Relaxed structures: P63mc ZnO(10-10) on Fm-3m CdO(100)

2 cells of ZnO(10-10) on 3 of CdO(100), with [1-210] along [011]; the film is strained by +2.9% and −4.0% in the plane and +0.4% along its normal. The learned potential PET-MAD placed the film on the substrate, for up to three pairs of terminations. DFT then relaxed up to 6 Å on each side of the interface, with the rest of the substrate held and the rest of the film rigid, and the same atoms of each slab alone.

The interface (30 Cd, 62 O and 32 Zn atoms), relaxed in r2SCAN+rVV10:
124
Lattice="3.3274 0 0 0 9.9822 0 0 0 57.6" pbc="T T F"
Cd 1.665 1.662 6.911
O 0 3.326 6.904
Cd 1.665 4.989 6.911
O 0 6.654 6.904
Cd 1.665 8.317 6.911
O 0 9.981 6.904
O 1.66 1.662 9.248
Cd 3.325 3.325 9.235
O 1.66 4.989 9.248
Cd 3.325 6.652 9.235
O 1.66 8.317 9.248
Cd 3.325 9.98 9.235
O 0 0 11.576
Cd 1.664 1.664 11.576
O 0 3.327 11.576
Cd 1.664 4.991 11.576
O 0 6.655 11.576
Cd 1.664 8.319 11.576
Cd 0 0 13.928
O 1.664 1.664 13.928
Cd 0 3.327 13.928
O 1.664 4.991 13.928
Cd 0 6.655 13.928
O 1.664 8.319 13.928
O 0 0 16.281
Cd 1.664 1.664 16.281
O 0 3.327 16.281
Cd 1.664 4.991 16.281
O 0 6.655 16.281
Cd 1.664 8.319 16.281
Cd 0 0 18.634
O 1.664 1.664 18.634
Cd 0 3.327 18.634
O 1.664 4.991 18.634
Cd 0 6.655 18.634
O 1.664 8.319 18.634
O 0 0 20.987
Cd 1.664 1.664 20.987
O 0 3.327 20.987
Cd 1.664 4.991 20.987
O 0 6.655 20.987
Cd 1.664 8.319 20.987
Cd 0 0 23.34
O 1.664 1.664 23.34
Cd 0 3.327 23.34
O 1.664 4.991 23.34
Cd 0 6.655 23.34
O 1.664 8.319 23.34
Cd 1.665 1.649 25.565
O 0.009 3.407 25.594
Cd 1.66 5.017 25.715
O 3.326 9.909 25.677
Cd 1.653 8.318 25.777
O 3.309 6.666 25.87
O 1.707 1.723 27.734
Cd 0 3.238 27.878
Cd 3.31 0.163 28.047
O 1.676 4.805 28.157
Cd 3.313 6.656 28.222
O 1.618 8.409 28.277
Zn 1.148 4.347 30.149
O 0.812 0.878 30.215
Zn 1.077 8.907 30.239
O 0.807 6.245 30.336
O 2.764 3.571 30.931
Zn 2.488 1.547 30.962
O 2.718 8.552 31.188
Zn 2.487 6.625 31.271
Zn 2.635 4.008 32.911
O 2.565 1.152 32.952
Zn 2.624 9.17 33.024
O 2.565 5.983 33.083
Zn 0.905 1.601 33.882
O 0.965 3.572 33.864
Zn 0.903 6.583 33.911
O 0.959 8.565 33.893
O 0.929 1.073 35.787
Zn 0.929 4.084 35.78
O 0.929 6.064 35.787
Zn 0.929 9.075 35.78
Zn 2.593 1.589 36.698
O 2.593 3.568 36.692
Zn 2.593 6.58 36.698
O 2.593 8.559 36.692
O 2.593 1.073 38.596
Zn 2.593 4.084 38.589
O 2.593 6.064 38.596
Zn 2.593 9.075 38.589
Zn 0.929 1.589 39.508
O 0.929 3.568 39.501
Zn 0.929 6.58 39.508
O 0.929 8.559 39.501
O 0.929 1.073 41.405
Zn 0.929 4.084 41.399
O 0.929 6.064 41.405
Zn 0.929 9.075 41.399
Zn 2.593 1.589 42.317
O 2.593 3.568 42.31
Zn 2.593 6.58 42.317
O 2.593 8.559 42.31
O 2.593 1.073 44.215
Zn 2.593 4.084 44.208
O 2.593 6.064 44.215
Zn 2.593 9.075 44.208
Zn 0.929 1.589 45.126
O 0.929 3.568 45.12
Zn 0.929 6.58 45.126
O 0.929 8.559 45.12
O 0.929 1.062 47.014
Zn 0.929 4.069 47.032
O 0.929 6.053 47.014
Zn 0.929 9.06 47.032
Zn 2.593 1.601 47.873
O 2.593 3.568 47.926
Zn 2.593 6.592 47.873
O 2.593 8.559 47.926
O 2.591 1.066 49.8
O 2.591 6.057 49.8
Zn 2.591 4.092 49.902
Zn 2.591 9.083 49.902
Zn 0.928 1.761 50.41
Zn 0.928 6.752 50.41
O 0.927 3.594 50.691
O 0.927 8.585 50.691

The strained slab of P63mc ZnO(10-10) alone (32 O and 32 Zn atoms), relaxed in r2SCAN+rVV10:
64
Lattice="3.3274 0 0 0 9.9822 0 0 0 33.6" pbc="T T F"
O 0.918 1.108 6.562
O 0.918 6.099 6.563
Zn 0.919 4.266 6.843
Zn 0.919 9.257 6.843
Zn 2.582 1.606 7.353
Zn 2.582 6.597 7.352
O 2.583 3.572 7.454
O 2.583 8.562 7.455
O 2.583 1.082 9.326
O 2.583 6.073 9.325
Zn 2.582 4.106 9.381
Zn 2.582 9.098 9.381
Zn 0.919 1.584 10.221
O 0.919 3.568 10.24
Zn 0.919 6.575 10.221
O 0.918 8.559 10.24
O 0.919 1.083 12.134
Zn 0.919 4.094 12.127
O 0.919 6.074 12.134
Zn 0.919 9.085 12.127
Zn 2.583 1.599 13.045
O 2.583 3.579 13.039
Zn 2.583 6.591 13.045
O 2.583 8.57 13.039
O 2.583 1.083 14.943
Zn 2.583 4.094 14.936
O 2.583 6.074 14.943
Zn 2.583 9.085 14.936
O 0.919 3.579 15.848
O 0.919 8.57 15.848
Zn 0.919 1.599 15.854
Zn 0.919 6.591 15.854
Zn 0.919 4.094 17.745
Zn 0.919 9.085 17.745
O 0.919 1.083 17.752
O 0.919 6.074 17.752
Zn 2.583 1.599 18.663
O 2.583 3.579 18.657
Zn 2.583 6.591 18.663
O 2.583 8.57 18.657
O 2.583 1.083 20.561
Zn 2.583 4.094 20.554
O 2.583 6.074 20.561
Zn 2.583 9.085 20.554
Zn 0.919 1.599 21.473
O 0.919 3.579 21.466
Zn 0.919 6.591 21.473
O 0.919 8.57 21.466
O 0.919 1.072 23.36
Zn 0.919 4.08 23.378
O 0.919 6.063 23.36
Zn 0.919 9.071 23.378
Zn 2.583 1.611 24.219
Zn 2.583 6.603 24.219
O 2.583 3.579 24.273
O 2.583 8.57 24.273
O 2.581 1.077 26.146
O 2.581 6.068 26.146
Zn 2.581 4.103 26.248
Zn 2.581 9.094 26.248
Zn 0.918 1.771 26.757
Zn 0.918 6.763 26.757
O 0.917 3.605 27.038
O 0.917 8.596 27.038
